Relaxed crystal structures

KCuSnSe3 (C2/c), relaxed in r2SCAN+rVV10:
{"group": "C2/c", "cell": {"a": 11.433, "b": 11.433, "c": 20.351, "beta": 98.06}, "sites": [["K", "8f", 0.9145, 0.1883, 0.4058], ["K", "8f", 0.6634, 0.9373, 0.4056], ["Cu", "4e", 0, 0.0603, 0.25], ["Cu", "4e", 0, 0.566, 0.25], ["Cu", "8f", 0.2474, 0.8132, 0.2499], ["Sn", "8f", 0.032, 0.8127, 0.3785], ["Sn", "8f", 0.2819, 0.0625, 0.3784], ["Se", "8f", 0.8824, 0.9473, 0.3167], ["Se", "8f", 0.1512, 0.6787, 0.3166], ["Se", "8f", 0.1328, 0.1962, 0.3147], ["Se", "8f", 0.3997, 0.9295, 0.3145], ["Se", "8f", 0.1781, 0.938, 0.461], ["Se", "8f", 0.9273, 0.6871, 0.4608]]}

NaCu3Zn2Sn2Se8 (P-4), relaxed in r2SCAN+rVV10:
{"group": "P-4", "cell": {"a": 5.808, "c": 11.382}, "sites": [["Na", "1a", 0, 0, 0], ["Cu", "1d", 0.5, 0.5, 0.5], ["Cu", "2g", 0, 0.5, 0.2594], ["Sn", "1b", 0, 0, 0.5], ["Sn", "1c", 0.5, 0.5, 0], ["Zn", "2g", 0, 0.5, 0.7428], ["Se", "4h", 0.2552, 0.2633, 0.1441], ["Se", "4h", 0.7367, 0.743, 0.626]]}

Sr2Cu2MgZrSe6 (P21/c), relaxed in r2SCAN:
{"group": "P2_1/c", "cell": {"a": 7.019, "b": 10.16, "c": 7.996, "beta": 106.54}, "sites": [["Zr", "2a", 0, 0, 0], ["Mg", "2c", 0, 0, 0.5], ["Sr", "4e", 0.5039, 0.2472, 0.3758], ["Cu", "4e", 0.9423, 0.2503, 0.2354], ["Se", "4e", 0.1512, 0.2513, 0.0376], ["Se", "4e", 0.732, 0.0577, 0.1781], ["Se", "4e", 0.7306, 0.0575, 0.6878]]}

Sr2Cu2MgTiS6 (P21/c), relaxed in r2SCAN+rVV10:
{"group": "P2_1/c", "cell": {"a": 6.644, "b": 9.51, "c": 7.574, "beta": 106.62}, "sites": [["Ti", "2a", 0, 0, 0], ["Mg", "2c", 0, 0, 0.5], ["Sr", "4e", 0.4985, 0.2444, 0.3743], ["Cu", "4e", 0.9418, 0.2508, 0.2353], ["S", "4e", 0.144, 0.2452, 0.0357], ["S", "4e", 0.7408, 0.0538, 0.172], ["S", "4e", 0.737, 0.0537, 0.6966]]}

Sr2Cu2CdTiS6 (P21/c), relaxed in r2SCAN:
{"group": "P2_1/c", "cell": {"a": 6.698, "b": 9.691, "c": 7.721, "beta": 107.13}, "sites": [["Ti", "2a", 0, 0, 0], ["Cd", "2c", 0, 0, 0.5], ["Sr", "4e", 0.5033, 0.2341, 0.3733], ["Cu", "4e", 0.9492, 0.2534, 0.2307], ["S", "4e", 0.1515, 0.2389, 0.0333], ["S", "4e", 0.7434, 0.0599, 0.1628], ["S", "4e", 0.7329, 0.058, 0.7054]]}

NaSrCu2ScZrSe6 (P21), relaxed in r2SCAN:
{"group": "P2_1", "cell": {"a": 7.043, "b": 10.191, "c": 7.808, "beta": 106.11}, "sites": [["Zr", "2a", -0.001, 0, 0.746], ["Sc", "2a", 0.0007, -0.0008, 0.2509], ["Sr", "2a", 0.5015, 0.2494, 0.1253], ["Na", "2a", 0.5127, 0.2497, 0.6286], ["Cu", "2a", 0.9471, 0.2497, 0.987], ["Cu", "2a", 0.9336, 0.2496, 0.484], ["Se", "2a", 0.1542, 0.2496, 0.7837], ["Se", "2a", 0.156, 0.2498, 0.2944], ["Se", "2a", 0.7346, 0.0586, 0.9333], ["Se", "2a", 0.7323, 0.0573, 0.4334], ["Se", "2a", 0.7326, 0.4421, 0.4311], ["Se", "2a", 0.7346, 0.4409, 0.9355]]}

NaSrCu2ScTiS6 (P21), relaxed in r2SCAN:
{"group": "P2_1", "cell": {"a": 6.708, "b": 9.608, "c": 7.401, "beta": 105.99}, "sites": [["Ti", "2a", -0.0012, 0, 0.7423], ["Sc", "2a", 0.0028, -0.0019, 0.2495], ["Sr", "2a", 0.4949, 0.245, 0.123], ["Na", "2a", 0.4978, 0.2395, 0.625], ["Cu", "2a", 0.9409, 0.2474, 0.9835], ["Cu", "2a", 0.9322, 0.247, 0.4852], ["S", "2a", 0.1454, 0.2419, 0.7823], ["S", "2a", 0.1462, 0.2535, 0.2904], ["S", "2a", 0.7428, 0.0525, 0.9282], ["S", "2a", 0.741, 0.0521, 0.4454], ["S", "2a", 0.7436, 0.4431, 0.4233], ["S", "2a", 0.7426, 0.4428, 0.9459]]}

NaSrCu2ScTiS6 (P21), relaxed in r2SCAN+rVV10:
{"group": "P2_1", "cell": {"a": 6.656, "b": 9.568, "c": 7.373, "beta": 106.03}, "sites": [["Ti", "2a", -0.0014, 0, 0.7425], ["Sc", "2a", 0.002, -0.0014, 0.2498], ["Sr", "2a", 0.4946, 0.2454, 0.1231], ["Na", "2a", 0.4999, 0.2445, 0.6259], ["Cu", "2a", 0.9409, 0.2482, 0.9835], ["Cu", "2a", 0.9294, 0.2478, 0.4849], ["S", "2a", 0.1463, 0.2427, 0.7816], ["S", "2a", 0.1463, 0.2542, 0.2914], ["S", "2a", 0.7405, 0.053, 0.9271], ["S", "2a", 0.7377, 0.052, 0.4449], ["S", "2a", 0.7406, 0.4448, 0.4232], ["S", "2a", 0.7403, 0.4439, 0.9448]]}
